Relaxed surfaces of AlLiC2N4 (Pbcn)

Miller indices refer to the conventional cell with roughly a = 9.4 Å, b = 6.2 Å, c = 5.3 Å. A slab's termination, or an adsorbate's site, needn't be the most stable one. Unless it was free, the lattice is the bulk crystal's, which may come from another functional.

A (010) slab (8 Al, 16 C, 8 Li and 32 N atoms), relaxed in r2SCAN:
64
Lattice="5.3823 0 0 0 9.1708 0 0 0 25.5697" pbc="T T F"
N 2.561 3.439 6.765
N 0.131 5.732 6.765
C 2.868 2.29 7.063
C 5.206 6.88 7.063
Li 1.346 0 7.334
N 3.159 1.137 7.328
N 4.914 8.034 7.328
Al 1.346 4.585 7.454
Al 4.037 0 8.606
N 0.393 3.5 8.674
N 2.298 5.671 8.674
C 0.377 2.292 8.765
C 2.314 6.879 8.765
N 0.342 1.072 8.891
N 2.349 8.098 8.891
Li 4.037 4.585 8.972
N 3.031 1.032 10.196
N 5.042 8.139 10.196
Al 1.346 0 10.351
C 3.146 2.242 10.406
C 4.927 6.929 10.406
Li 1.346 4.585 10.47
N 3.255 3.433 10.586
N 4.818 5.738 10.586
N 0.579 1.138 11.778
N 2.112 8.032 11.778
C 0.472 2.326 11.943
C 2.22 6.845 11.943
Li 4.037 0 11.97
Al 4.037 4.585 12
N 0.353 3.543 12.135
N 2.338 5.628 12.135
N 3.045 3.543 13.434
N 5.029 5.628 13.434
Li 1.346 0 13.6
C 3.163 2.326 13.626
Al 1.346 4.585 13.57
C 4.911 6.845 13.626
N 3.271 1.138 13.792
N 4.803 8.032 13.792
N 0.564 3.433 14.984
N 2.127 5.738 14.984
Li 4.037 4.585 15.099
Al 4.037 0 15.219
C 0.455 2.242 15.164
C 2.236 6.929 15.164
N 0.34 1.032 15.374
N 2.351 8.139 15.374
Li 1.346 4.585 16.598
N 3.033 1.072 16.678
N 5.04 8.098 16.678
C 3.068 2.292 16.805
C 5.005 6.879 16.805
N 3.084 3.5 16.896
N 4.989 5.671 16.896
Al 1.346 0 16.964
Al 4.037 4.585 18.116
Li 4.037 0 18.236
N 0.468 1.137 18.242
N 2.223 8.034 18.242
C 0.177 2.29 18.507
C 2.514 6.88 18.507
N 5.252 3.439 18.805
N 2.822 5.732 18.805

A (021) slab (16 Al, 32 C, 16 Li and 64 N atoms), relaxed in r2SCAN:
128
Lattice="9.1708 0 0 0 12.5256 0 0 0 24.6152" pbc="T T F"
N 3.562 5.578 7.116
N 1.024 11.841 7.116
N 3.528 2.195 7.271
C 2.331 2.456 7.279
N 1.137 2.713 7.324
C 2.382 5.584 7.27
N 1.057 8.458 7.271
C 2.255 8.719 7.279
N 3.448 8.976 7.324
C 2.203 11.846 7.27
N 1.137 5.591 7.499
N 3.448 11.854 7.499
Li 0.188 0.95 8.015
Li 4.402 3.967 8.007
Li 4.397 7.213 8.015
Li 0.183 10.23 8.007
Al 0.203 4.081 8.24
Al 4.382 10.343 8.24
Al 4.369 0.832 8.263
Al 0.217 7.095 8.263
N 8.123 5.625 8.591
N 5.633 11.888 8.591
N 7.98 2.786 8.74
N 5.776 9.049 8.74
C 6.812 2.523 8.897
C 6.944 8.786 8.897
C 6.94 5.616 8.985
C 6.816 11.879 8.985
N 5.619 2.23 9.079
N 8.137 8.493 9.079
N 5.793 5.596 9.328
N 7.963 11.859 9.328
N 3.496 1.012 9.995
N 1.116 4 9.961
N 1.089 7.275 9.995
N 3.469 10.263 9.961
N 1.085 0.661 10.131
C 2.272 0.831 10.073
C 2.322 3.996 10.058
N 3.5 6.924 10.131
C 2.313 7.094 10.073
C 2.263 10.259 10.058
N 3.548 3.989 10.178
N 1.037 10.251 10.178
Li 0.006 2.412 10.937
Al 4.612 2.404 10.866
Al 4.631 5.514 10.912
Li 4.579 8.675 10.937
Al 9.144 8.667 10.866
Al 9.125 11.777 10.912
Li 0.053 5.49 11.092
Li 4.532 11.753 11.092
N 5.658 3.918 11.621
N 8.098 10.181 11.621
N 5.722 0.984 11.681
N 8.034 7.246 11.681
C 6.914 0.828 11.803
C 6.842 7.091 11.803
N 8.126 0.644 11.941
C 6.873 3.918 11.861
N 5.631 6.907 11.941
C 6.883 10.181 11.861
N 8.057 3.923 12.08
N 5.699 10.186 12.08
N 3.472 2.339 12.535
N 1.114 8.602 12.535
N 3.54 5.618 12.675
N 1.045 11.881 12.675
C 2.287 2.344 12.754
C 2.329 5.435 12.812
C 2.298 8.607 12.754
C 2.257 11.697 12.812
N 1.137 5.279 12.934
N 3.449 11.542 12.934
N 1.072 2.345 12.994
N 3.513 8.608 12.994
Li 4.639 0.773 13.523
Li 9.117 7.036 13.523
Al 0.046 0.749 13.703
Al 0.026 3.859 13.749
Li 4.591 3.851 13.678
Al 4.54 7.011 13.703
Al 4.559 10.121 13.749
Li 9.165 10.113 13.678
N 8.134 2.274 14.437
N 5.623 8.537 14.437
C 6.858 5.431 14.542
N 5.671 5.601 14.484
C 6.898 11.694 14.542
N 8.085 11.864 14.484
C 6.908 2.267 14.558
N 8.081 5.25 14.62
C 6.849 8.53 14.558
N 5.675 11.513 14.62
N 5.701 2.263 14.654
N 8.055 8.526 14.654
N 1.207 0.667 15.287
N 3.378 6.93 15.287
N 1.034 4.032 15.536
N 3.552 10.295 15.536
C 2.354 0.647 15.63
C 2.231 6.91 15.63
C 2.227 3.74 15.719
C 2.359 10.002 15.719
N 3.395 3.476 15.875
N 1.191 9.739 15.875
N 3.537 0.638 16.024
N 1.048 6.901 16.024
Al 4.789 2.182 16.375
Al 8.954 5.431 16.353
Al 8.968 8.445 16.375
Al 4.802 11.694 16.353
Li 8.988 2.296 16.608
Li 4.773 5.312 16.6
Li 4.768 8.558 16.608
Li 8.983 11.575 16.6
N 5.722 0.672 17.117
N 8.034 6.934 17.117
C 6.967 0.679 17.345
N 5.723 3.549 17.291
C 6.916 3.807 17.337
N 8.113 4.068 17.344
C 6.789 6.942 17.345
N 8.033 9.812 17.291
C 6.84 10.07 17.337
N 5.643 10.331 17.344
N 8.147 0.685 17.499
N 5.609 6.947 17.499
